Relaxed structures: PdCoO2 on InAs(110)

The contact is strained to fit the semiconductor's face, in one or more orientations, and the learned potential PET-MAD chose the terminations. DFT then relaxed each cell, with the semiconductor's middle held.

A periodic cell with two interfaces (As48Co45In52O92Pd30), relaxed in r2SCAN:
267
Lattice="-8.6379 0 0 -4.319 -12.2159 0 1.1804 -1.5812 42.0464" pbc="T T T"
In -8.638 -12.216 1.08
In -4.319 -12.216 1.08
As -10.797 -10.689 1.08
As -6.478 -10.689 1.08
In -8.638 -6.108 1.08
In -4.319 -6.108 1.08
As -6.478 -4.581 1.08
As -2.16 -4.581 1.08
In -10.797 -9.162 3.239
In -6.478 -9.162 3.239
As -8.638 -7.635 3.239
As -4.319 -7.635 3.239
In -6.478 -3.054 3.239
In -2.16 -3.054 3.239
As -8.638 -1.527 3.239
As -4.319 -1.527 3.239
In -8.638 -12.216 5.399
In -4.319 -12.216 5.399
As -10.797 -10.689 5.399
As -6.478 -10.689 5.399
In -8.638 -6.108 5.399
In -4.319 -6.108 5.399
As -6.478 -4.581 5.399
As -2.159 -4.581 5.399
In -2.412 -2.971 7.431
In -6.363 -2.868 7.389
As -4.263 -7.722 7.486
In -10.664 -9.173 7.587
In -6.485 -9.171 7.584
As -8.576 -7.54 7.558
As -8.723 -1.653 7.567
As -4.35 -1.226 7.716
In -4.43 -6.086 9.533
As -2.313 -4.562 9.608
As -6.47 -4.429 9.578
In -8.677 -5.899 9.729
As -8.502 -1.413 10.008
As -10.634 -10.151 10.078
As -6.612 -10.023 10.107
O -4.154 -1.473 10.686
In -4.335 -11.152 10.851
In -2.209 -2.335 10.999
In -8.643 -11.645 11.153
In -9.511 -8.082 11.352
In -5.784 -2.713 11.446
In -5.79 -7.737 11.458
O -10.085 -11.758 13.044
O -7.343 -11.746 13.025
O -4.39 -11.679 12.977
O -7.207 -6.892 13.038
O -7.18 -1.992 13.02
O -1.583 -1.989 13.02
O -8.724 -9.255 13.075
O -2.95 -9.261 13.114
O -5.811 -9.226 13.094
O -10.145 -6.894 13.075
O -4.436 -6.885 13.094
O -8.713 -4.409 13.063
O -5.811 -4.351 13.085
O -2.974 -4.384 13.095
O -4.454 -2.026 13.159
Co -0.075 -1.15 13.94
Co -11.584 -10.914 14.002
Co -5.841 -10.92 13.986
Co -8.705 -6.03 14.008
Co -2.958 -6.037 14.012
Co -7.289 -3.606 14.039
Co -1.517 -3.621 14.023
Co -2.976 -1.162 14.033
Co -8.719 -10.93 14.066
Co -10.167 -8.49 14.107
Co -7.268 -8.479 14.078
Co -4.374 -8.487 14.094
Co -5.828 -6.037 14.057
Co -4.384 -3.618 14.112
Co -5.834 -1.158 14.082
O -11.631 -12.564 14.937
O -5.823 -12.563 14.91
O -8.719 -2.756 14.939
O -8.707 -12.554 15.007
O -4.396 -10.157 14.972
O -10.165 -10.145 15.006
O -7.263 -10.132 14.989
O -8.7 -7.672 15.005
O -5.842 -7.666 15.02
O -2.949 -7.668 15.015
O -4.378 -5.264 15.002
O -1.503 -5.251 14.962
O -7.287 -5.231 14.979
O -5.86 -2.793 15.028
O -2.938 -2.784 15.005
Pd -11.613 -12.565 16.948
Pd -5.829 -12.561 16.937
Pd -8.715 -2.768 16.942
Pd -8.708 -12.557 16.99
Pd -10.16 -10.135 16.99
Pd -7.263 -10.126 16.982
Pd -4.396 -10.137 16.969
Pd -8.701 -7.68 16.988
Pd -5.841 -7.671 16.998
Pd -2.951 -7.678 16.992
Pd -7.282 -5.232 16.97
Pd -4.383 -5.248 16.984
Pd -1.507 -5.242 16.959
Pd -5.846 -2.788 16.993
Pd -2.949 -2.782 16.979
O -11.59 -12.56 18.963
O -8.713 -12.562 18.986
O -5.835 -12.559 18.956
O -10.149 -10.121 18.987
O -7.273 -10.119 18.985
O -4.395 -10.118 18.974
O -8.708 -7.681 18.99
O -5.836 -7.679 18.995
O -2.953 -7.68 18.987
O -7.271 -5.24 18.975
O -4.395 -5.237 18.982
O -1.512 -5.237 18.965
O -8.711 -2.788 18.954
O -5.831 -2.79 18.985
O -2.957 -2.786 18.976
Co -10.153 -11.759 19.93
Co -7.271 -11.759 19.928
Co -4.394 -11.758 19.917
Co -8.711 -9.317 19.938
Co -5.833 -9.317 19.936
Co -2.954 -9.317 19.93
Co -10.151 -6.872 19.926
Co -7.273 -6.873 19.939
Co -4.393 -6.873 19.933
Co -8.712 -4.427 19.912
Co -5.834 -4.429 19.925
Co -2.953 -4.427 19.915
Co -7.274 -1.982 19.918
Co -4.393 -1.983 19.93
Co -1.513 -1.982 19.912
O -11.596 -10.955 20.875
O -8.711 -10.957 20.884
O -5.831 -10.957 20.878
O -10.153 -8.51 20.877
O -7.272 -8.512 20.897
O -4.392 -8.512 20.878
O -8.714 -6.059 20.879
O -5.833 -6.064 20.885
O -2.951 -6.062 20.864
O -7.277 -3.619 20.859
O -4.392 -3.623 20.864
O -1.511 -3.618 20.853
O -5.838 -1.18 20.88
O -2.948 -1.18 20.878
O -0.076 -1.178 20.868
Pd -1.513 -3.616 22.844
Pd -8.7 -10.963 22.886
Pd -5.841 -10.959 22.884
Pd -2.959 -10.954 22.877
Pd -10.133 -8.505 22.87
Pd -7.274 -8.495 22.907
Pd -4.413 -8.503 22.875
Pd -8.708 -6.07 22.884
Pd -5.835 -6.073 22.889
Pd -2.952 -6.054 22.855
Pd -7.273 -3.628 22.851
Pd -4.392 -3.617 22.852
Pd -5.837 -1.155 22.886
Pd -2.953 -1.173 22.887
Pd -0.069 -1.155 22.878
O -2.952 -6.054 24.835
O -7.269 -3.632 24.832
O -4.385 -3.619 24.832
O -1.518 -3.618 24.825
O -8.697 -10.962 24.881
O -5.844 -10.955 24.881
O -2.96 -10.95 24.874
O -10.12 -8.496 24.855
O -7.273 -8.477 24.923
O -4.425 -8.495 24.863
O -8.704 -6.08 24.894
O -5.833 -6.08 24.9
O -2.953 -1.161 24.894
O -5.837 -1.13 24.893
O -0.064 -1.13 24.887
Co -5.816 -2.812 25.748
Co -0.086 -2.813 25.742
Co -10.163 -10.128 25.785
Co -7.275 -10.144 25.823
Co -4.385 -10.131 25.803
Co -2.954 -7.709 25.755
Co -4.373 -5.261 25.79
Co -1.527 -5.258 25.783
Co -7.271 -5.246 25.827
Co -2.952 -2.814 25.787
Co -8.703 -12.573 25.862
Co -5.831 -12.565 25.86
Co -11.6 -12.54 25.872
Co -8.722 -7.697 25.874
Co -5.82 -7.691 25.88
O -2.95 -9.305 26.732
O -8.769 -4.421 26.736
O -5.772 -4.421 26.741
O -10.109 -11.725 26.825
O -4.446 -11.712 26.841
O -8.737 -9.387 26.815
O -5.82 -9.381 26.811
O -4.309 -6.883 26.8
O -1.585 -6.885 26.788
O -2.947 -4.425 26.808
O -4.404 -2.075 26.783
O -1.498 -2.072 26.776
O -7.273 -2.04 26.762
O -7.248 -11.717 26.867
O -7.275 -6.854 26.863
In -4.752 -3.516 28.508
In -1.171 -3.484 28.491
In -9.263 -10.667 28.57
In -5.75 -10.608 28.587
In -2.873 -6.911 28.613
As -7.282 -2.536 28.585
In -7.275 -6.46 28.991
O -2.595 -10.577 29.364
As -3.606 -9.185 29.757
As -7.6 -8.949 29.788
As -4.957 -5.734 29.949
As -0.953 -5.662 29.948
In -11.594 -12.728 30.137
In -2.96 -2.047 30.304
As -9.089 -12.404 30.535
As -5.458 -12.356 30.492
As -7.389 -2.957 32.088
As -3.183 -9.321 32.245
As -7.455 -9.151 32.236
In -5.315 -4.572 32.323
In -0.804 -4.584 32.386
In -5.399 -10.766 32.547
In -9.539 -10.73 32.485
As -3.055 -3.258 32.595
In -3.152 -7.681 34.426
In -7.432 -1.698 34.401
In -7.442 -7.62 34.5
As -0.972 -6.178 34.478
As -5.291 -6.143 34.457
In -3.141 -1.544 34.543
As -9.647 -12.304 34.566
As -5.259 -12.345 34.598
In -9.617 -10.743 36.648
In -5.298 -10.743 36.648
As -7.457 -9.216 36.648
As -3.139 -9.216 36.648
In -5.298 -4.635 36.648
In -0.979 -4.635 36.648
As -7.457 -3.108 36.648
As -3.139 -3.108 36.648
As -9.617 -12.27 38.807
As -5.298 -12.27 38.807
In -7.457 -7.689 38.807
In -3.139 -7.689 38.807
As -5.298 -6.162 38.807
As -0.979 -6.162 38.807
In -7.458 -1.581 38.807
In -3.139 -1.581 38.807
In -9.617 -10.743 40.967
In -5.298 -10.743 40.967
As -7.457 -9.216 40.967
As -3.139 -9.216 40.967
In -5.298 -4.635 40.967
In -0.979 -4.635 40.967
As -7.457 -3.108 40.967
As -3.139 -3.108 40.967

A periodic cell with two interfaces (As37Co33In40O69Pd22), relaxed in r2SCAN:
201
Lattice="4.319 6.1079 0 -8.6379 6.1079 0 2.2925 -2.4202 42.7993" pbc="T T T"
In 0 0 1.08
As -2.159 1.527 1.08
In -4.319 6.108 1.08
In 0 6.108 1.08
As -6.478 7.635 1.08
As -2.16 7.635 1.08
In -2.16 3.054 3.239
In 2.16 3.054 3.239
As -4.319 4.581 3.239
As 0 4.581 3.239
In -2.159 9.162 3.239
As -4.319 10.689 3.239
In 0 0 5.399
As -2.159 1.527 5.399
In -4.319 6.108 5.399
In 0 6.108 5.399
As -6.478 7.635 5.399
As -2.16 7.635 5.399
In -2.07 3.083 7.512
In 2.218 3.133 7.487
As -4.303 4.506 7.511
In -2.174 9.177 7.492
As 0.074 4.63 7.584
As -4.264 10.778 7.631
As -2.074 7.277 9.313
In -4.395 6.052 9.631
In 0.094 0.301 9.68
As -2.193 1.585 9.662
As -6.32 7.798 9.672
In 0.059 5.73 10.061
As -1.565 3.348 11.273
In -2.04 8.746 11.374
As -4.992 4.838 12.042
In 2.805 2.891 12.065
As 3.995 5.307 12.109
O -3.828 8.229 12.416
O -1.005 7.407 12.837
As 0.194 2.821 12.943
In -3.625 2.826 13.184
In 0.327 5.555 13.156
As 2.727 6.894 13.466
In -6.924 5.43 13.784
In -2.929 7.079 13.866
O 1.369 0.852 15.311
O -3.428 2.649 15.306
O 2.1 3.718 15.336
O -2.636 5.473 15.328
O 0.121 5.926 15.324
O 2.901 6.485 15.301
O -0.677 3.192 15.388
O -5.43 4.851 15.372
O -4.521 7.564 15.379
O -1.881 8.173 15.43
O -3.72 10.418 15.357
Co 0.151 -0.195 16.33
Co -1.838 2.071 16.304
Co 0.911 2.613 16.274
Co 3.652 3.157 16.283
Co -3.82 4.277 16.3
Co -1.049 4.808 16.306
Co 1.696 5.331 16.287
Co -0.271 7.584 16.307
Co -5.744 6.476 16.355
Co -2.237 9.817 16.38
Co -3.017 7.047 16.464
O -0.281 1.465 17.224
O 2.485 2.032 17.226
O -2.256 3.694 17.229
O 0.513 4.221 17.229
O 3.256 4.786 17.228
O 1.293 7.01 17.216
O -6.952 5.367 17.29
O -4.205 5.872 17.299
O -1.418 6.46 17.285
O -3.435 8.701 17.305
O -0.642 9.231 17.257
Pd -0.265 1.471 19.224
Pd 2.496 2.037 19.23
Pd -2.228 3.694 19.233
Pd 0.528 4.235 19.23
Pd 3.271 4.796 19.231
Pd 1.308 7.02 19.221
Pd -6.942 5.37 19.268
Pd -4.186 5.888 19.276
Pd -1.415 6.471 19.266
Pd -3.406 8.701 19.278
Pd -0.64 9.237 19.252
O -0.246 1.478 21.225
O 2.506 2.034 21.231
O -4.959 3.139 21.246
O -2.207 3.7 21.23
O 0.541 4.255 21.228
O 3.29 4.809 21.23
O 1.326 7.028 21.227
O -6.921 5.365 21.251
O -4.168 5.92 21.257
O -1.421 6.479 21.256
O -3.382 8.696 21.262
Co 1.316 0.903 22.171
Co -3.391 2.562 22.172
Co -0.643 3.12 22.167
Co 2.104 3.677 22.17
Co 4.85 4.233 22.184
Co -5.357 4.785 22.182
Co -2.604 5.34 22.182
Co 0.145 5.897 22.178
Co 2.889 6.452 22.167
Co -4.572 7.565 22.184
Co -1.82 8.117 22.194
O 0.13 -0.227 23.112
O -1.827 1.985 23.105
O 0.917 2.546 23.109
O 3.66 3.101 23.115
O -3.79 4.203 23.106
O -1.04 4.76 23.113
O 1.707 5.317 23.114
O -5.762 6.432 23.107
O -3.008 6.983 23.13
O -0.25 7.539 23.128
O -2.224 9.764 23.124
Pd 0.131 -0.202 25.106
Pd -1.818 1.966 25.099
Pd 0.913 2.571 25.108
Pd 3.685 3.113 25.11
Pd -3.795 4.225 25.088
Pd -1.031 4.792 25.106
Pd 1.704 5.325 25.114
Pd -5.75 6.445 25.088
Pd -2.988 7.008 25.123
Pd -0.252 7.559 25.13
Pd -2.22 9.766 25.114
O 0.134 -0.178 27.106
O -1.812 1.963 27.095
O 0.907 2.58 27.111
O 3.707 3.135 27.103
O -3.798 4.241 27.069
O -1.02 4.82 27.105
O 1.687 5.335 27.124
O -5.73 6.463 27.069
O -2.966 7.029 27.135
O -0.251 7.566 27.146
O -2.216 9.775 27.114
Co -2.218 3.652 27.949
Co 1.713 -0.747 27.996
Co 2.504 1.995 27.999
Co -4.959 3.105 28.023
Co 3.252 4.81 28.029
Co -4.168 5.879 28.011
Co -0.272 1.43 28.081
Co 0.507 4.187 28.054
Co -1.442 6.441 28.098
Co 1.345 6.983 28.081
Co -3.384 8.653 28.069
O 1.417 0.856 29.009
O -3.359 2.535 28.991
O -0.728 3.078 29.008
O 2.09 3.614 28.99
O 4.814 4.266 29.018
O -5.407 4.814 29.005
O -2.631 5.247 28.992
O 2.872 6.397 29.005
O -4.618 7.512 29.003
O 0.111 5.826 29.123
O -1.804 8.119 29.07
In 2.976 0.277 30.601
In -2.327 3.655 30.67
As 4.868 4.122 30.868
As -0.102 5.348 30.938
In -1.015 9.192 30.9
In 2.145 3.984 31.097
O 0.968 -0.364 31.476
As -1.944 2.191 32.959
In -4.258 6.681 33.015
In 0.226 0.723 33.203
As 2.293 2.299 33.171
In 0.185 6.872 33.2
As -2.077 8.148 33.176
In -2.038 3.655 35.199
As -4.21 5.19 35.206
As 0.11 5.219 35.24
In -2.03 9.759 35.245
In 2.264 3.758 35.328
As 4.463 5.198 35.258
In 0.133 0.634 37.401
As -2.027 2.161 37.401
As 2.292 2.161 37.401
In -4.186 6.742 37.401
In 0.133 6.742 37.401
As -2.027 8.269 37.401
In -2.027 3.688 39.56
In 2.292 3.688 39.56
As -4.186 5.215 39.56
As 0.133 5.215 39.56
As 4.452 5.215 39.56
In -2.026 9.796 39.56
In 0.133 0.634 41.72
As -2.027 2.161 41.72
As 2.292 2.161 41.72
In -4.186 6.742 41.72
In 0.133 6.742 41.72
As -2.027 8.269 41.72
